Relaxed structures: I4/mmm TaNi2(110) on Fm-3m MgSe(100)

5 cells of TaNi2(110) on 6 of MgSe(100), with [3-3-1] along [011]; the film is strained by +3.2% and −0.2% in the plane and −0.7% along its normal. The learned potential PET-MAD placed the film on the substrate, for up to three pairs of terminations. DFT then relaxed up to 6 Å on each side of the interface, with the rest of the substrate held and the rest of the film rigid, and the same atoms of each slab alone.

The interface (42 Mg, 60 Ni, 42 Se and 30 Ta atoms), relaxed in r2SCAN+rVV10:
174
Lattice="-7.7089 0 0 -3.8544 -11.5633 0 0 0 43.2" pbc="T T F"
Se -9.63 -9.643 6.702
Se -5.775 -9.643 6.702
Se -9.63 -5.789 6.702
Se -5.775 -5.789 6.702
Se -5.775 -1.935 6.702
Se -1.921 -1.935 6.702
Mg -7.704 -7.713 6.915
Mg -3.849 -7.713 6.915
Mg -7.704 -3.858 6.915
Mg -3.849 -3.858 6.915
Mg -7.704 -0.004 6.915
Mg -3.849 -0.004 6.915
Mg -9.635 -9.635 9.439
Mg -5.781 -9.635 9.439
Mg -5.781 -5.781 9.439
Mg -1.926 -5.781 9.439
Mg -5.781 -1.926 9.439
Mg -1.926 -1.926 9.439
Se -7.71 -7.712 9.545
Se -3.856 -7.712 9.545
Se -7.71 -3.857 9.545
Se -3.856 -3.857 9.545
Se -3.856 -0.003 9.545
Se -0.002 -0.003 9.545
Se -9.636 -9.636 12.233
Se -5.782 -9.636 12.233
Mg -7.709 -7.709 12.233
Mg -3.854 -7.709 12.233
Se -5.782 -5.782 12.233
Se -1.927 -5.782 12.233
Mg -7.709 -3.854 12.233
Mg -3.854 -3.854 12.233
Se -5.782 -1.927 12.233
Se -1.927 -1.927 12.233
Mg -3.854 0 12.233
Mg 0 0 12.233
Mg -9.636 -9.636 14.959
Mg -5.782 -9.636 14.959
Se -7.709 -7.709 14.959
Se -3.854 -7.709 14.959
Mg -5.782 -5.782 14.959
Mg -1.927 -5.782 14.959
Se -7.709 -3.854 14.959
Se -3.854 -3.854 14.959
Mg -5.782 -1.927 14.959
Mg -1.927 -1.927 14.959
Se -3.854 0 14.959
Se 0 0 14.959
Se -9.636 -9.636 17.684
Se -5.782 -9.636 17.684
Mg -7.709 -7.709 17.684
Mg -3.854 -7.709 17.684
Se -5.782 -5.782 17.684
Se -1.927 -5.782 17.684
Mg -7.709 -3.854 17.684
Mg -3.854 -3.854 17.684
Se -5.782 -1.927 17.684
Se -1.927 -1.927 17.684
Mg -3.854 0 17.684
Mg 0 0 17.684
Mg -9.63 -9.646 20.317
Mg -1.933 -5.772 20.318
Se -3.871 -11.553 20.419
Mg -5.784 -9.633 20.414
Se -7.673 -7.71 20.448
Se -3.89 -7.707 20.448
Mg -5.779 -5.785 20.413
Se -7.697 -3.866 20.413
Se -3.873 -3.853 20.443
Mg -5.789 -1.942 20.39
Mg -1.918 -1.914 20.408
Se -3.829 -0.004 20.449
Se -9.649 -9.674 22.91
Se -1.912 -5.737 22.914
Se -5.835 -1.978 23.082
Se -1.872 -1.891 23.146
Mg -11.515 -11.515 23.241
Mg -7.739 -3.901 23.227
Mg -7.894 -7.734 23.287
Mg -3.666 -7.687 23.288
Mg -3.777 -3.835 23.266
Mg -3.961 -0.024 23.286
Se -5.795 -9.578 23.413
Se -5.768 -5.828 23.415
Ta -5.78 -7.666 25.534
Ni -7.08 -9.98 25.616
Ni -4.493 -10.033 25.603
Ta -9.616 -9.912 25.612
Ta -1.954 -5.425 25.609
Ni -7.069 -5.285 25.602
Ni -4.489 -5.33 25.612
Ta -5.739 -2.98 25.618
Ta -1.972 -0.749 25.619
Ni -8.362 -3.059 25.705
Ni -7.061 -0.696 25.741
Ni -3.226 -7.68 25.819
Ni -8.344 -7.647 25.816
Ni -3.227 -3.057 25.785
Ni -4.48 -0.685 25.812
Ni -5.098 -8.769 27.719
Ni -6.47 -6.553 27.705
Ni -9.062 -11.124 27.845
Ni -6.436 -11.148 27.793
Ta -3.862 -11.103 27.79
Ta -7.674 -8.855 27.832
Ta -3.898 -6.465 27.832
Ta -7.713 -4.211 27.773
Ni -5.149 -4.18 27.789
Ni -2.519 -4.198 27.828
Ni -6.412 -1.914 27.775
Ni -1.292 -1.84 27.754
Ni -10.205 -8.817 27.855
Ni -9.068 -6.498 27.851
Ta -3.853 -1.885 27.873
Ta -9.643 -9.971 30.021
Ni -7.064 -9.978 30.02
Ni -4.515 -9.97 29.974
Ni -8.352 -7.67 30.01
Ta -5.787 -7.659 29.988
Ni -3.231 -7.656 30.01
Ni -7.067 -5.356 29.966
Ni -4.514 -5.346 30.021
Ta -1.928 -5.348 30.016
Ni -3.234 -3.054 30.028
Ni -8.363 -3.038 29.987
Ta -5.799 -3.039 30.004
Ni -7.07 -0.723 29.994
Ni -4.488 -0.713 30.026
Ta -1.918 -0.721 30.004
Ni -8.991 -11.112 32.196
Ni -6.415 -11.137 32.197
Ta -3.849 -11.125 32.196
Ni -10.269 -8.824 32.197
Ta -7.704 -8.812 32.196
Ni -5.137 -8.8 32.196
Ni -8.991 -6.487 32.196
Ni -6.415 -6.512 32.197
Ta -3.849 -6.499 32.196
Ta -7.704 -4.187 32.196
Ni -5.137 -4.174 32.196
Ni -2.56 -4.199 32.197
Ni -6.414 -1.886 32.197
Ta -3.849 -1.874 32.196
Ni -1.282 -1.861 32.196
Ta -9.638 -9.971 34.387
Ni -7.081 -9.952 34.398
Ni -4.492 -9.994 34.399
Ni -8.347 -7.682 34.399
Ta -5.783 -7.658 34.387
Ni -3.226 -7.639 34.398
Ni -4.492 -5.369 34.399
Ni -7.081 -5.326 34.398
Ta -1.929 -5.346 34.387
Ni -8.347 -3.056 34.399
Ta -5.783 -3.033 34.387
Ni -3.226 -3.014 34.398
Ni -7.081 -0.701 34.398
Ni -4.492 -0.744 34.399
Ta -1.929 -0.72 34.387
Ni -8.998 -11.098 36.484
Ni -6.413 -11.148 36.484
Ta -3.854 -11.123 36.536
Ni -10.268 -8.835 36.484
Ta -7.708 -8.81 36.536
Ni -5.143 -8.785 36.484
Ni -8.998 -6.472 36.484
Ni -6.413 -6.522 36.484
Ta -3.854 -6.497 36.536
Ta -7.708 -4.185 36.536
Ni -5.143 -4.16 36.484
Ni -2.559 -4.21 36.484
Ni -6.413 -1.897 36.484
Ta -3.854 -1.872 36.536
Ni -1.289 -1.847 36.484

The strained slab of I4/mmm TaNi2(110) alone (60 Ni and 30 Ta atoms), relaxed in r2SCAN+rVV10:
90
Lattice="-7.7089 0 0 -3.8544 -11.5633 0 0 0 24" pbc="T T F"
Ta -9.66 -9.986 6.53
Ta -5.805 -7.674 6.531
Ta -1.951 -5.361 6.53
Ta -5.805 -3.048 6.53
Ta -1.951 -0.736 6.53
Ni -7.1 -9.97 6.629
Ni -4.52 -10.009 6.631
Ni -8.374 -7.697 6.631
Ni -3.245 -7.657 6.628
Ni -4.519 -5.384 6.63
Ni -7.099 -5.345 6.629
Ni -8.374 -3.072 6.631
Ni -3.245 -3.032 6.628
Ni -4.52 -0.759 6.63
Ni -7.1 -0.719 6.629
Ni -6.408 -11.164 8.691
Ni -9.005 -11.094 8.689
Ta -3.862 -11.137 8.707
Ni -10.261 -8.851 8.69
Ta -7.716 -8.825 8.707
Ni -5.149 -8.78 8.69
Ni -9.004 -6.467 8.689
Ni -6.407 -6.539 8.69
Ta -3.862 -6.511 8.706
Ta -7.716 -4.199 8.707
Ni -5.15 -4.155 8.689
Ni -2.553 -4.225 8.69
Ni -6.409 -1.914 8.69
Ta -3.862 -1.886 8.706
Ni -1.296 -1.842 8.689
Ta -9.667 -9.99 10.909
Ni -7.11 -10.001 10.91
Ni -4.542 -9.998 10.909
Ni -8.397 -7.685 10.908
Ta -5.813 -7.677 10.909
Ni -3.257 -7.69 10.909
Ni -7.111 -5.377 10.91
Ni -4.542 -5.372 10.908
Ta -1.959 -5.364 10.909
Ni -8.396 -3.059 10.909
Ta -5.812 -3.052 10.909
Ni -3.256 -3.064 10.909
Ni -7.109 -0.751 10.909
Ni -4.54 -0.746 10.908
Ta -1.958 -0.739 10.909
Ni -6.432 -11.15 13.095
Ni -9.009 -11.126 13.095
Ta -3.867 -11.138 13.094
Ni -10.287 -8.838 13.095
Ta -7.722 -8.825 13.094
Ni -5.154 -8.813 13.095
Ni -9.009 -6.5 13.095
Ni -6.432 -6.525 13.095
Ta -3.867 -6.513 13.094
Ta -7.722 -4.2 13.094
Ni -5.154 -4.188 13.095
Ni -2.578 -4.213 13.095
Ni -6.432 -1.9 13.095
Ta -3.867 -1.887 13.094
Ni -1.3 -1.875 13.095
Ta -9.656 -9.984 15.286
Ni -7.098 -9.965 15.297
Ni -4.51 -10.008 15.297
Ni -8.365 -7.695 15.297
Ta -5.801 -7.672 15.286
Ni -3.244 -7.652 15.297
Ni -4.51 -5.382 15.297
Ta -1.947 -5.359 15.286
Ni -7.098 -5.34 15.297
Ni -8.365 -3.07 15.297
Ta -5.801 -3.046 15.286
Ni -3.244 -3.027 15.297
Ni -4.51 -0.757 15.297
Ni -7.098 -0.715 15.297
Ta -1.947 -0.734 15.286
Ni -6.431 -11.161 17.382
Ni -9.016 -11.111 17.382
Ta -3.872 -11.136 17.435
Ni -10.286 -8.848 17.382
Ta -7.726 -8.824 17.435
Ni -5.161 -8.799 17.382
Ni -9.016 -6.486 17.382
Ni -6.431 -6.536 17.382
Ta -3.872 -6.511 17.435
Ta -7.726 -4.198 17.435
Ni -5.161 -4.173 17.382
Ni -2.577 -4.223 17.382
Ni -6.431 -1.911 17.382
Ta -3.872 -1.886 17.435
Ni -1.307 -1.861 17.382
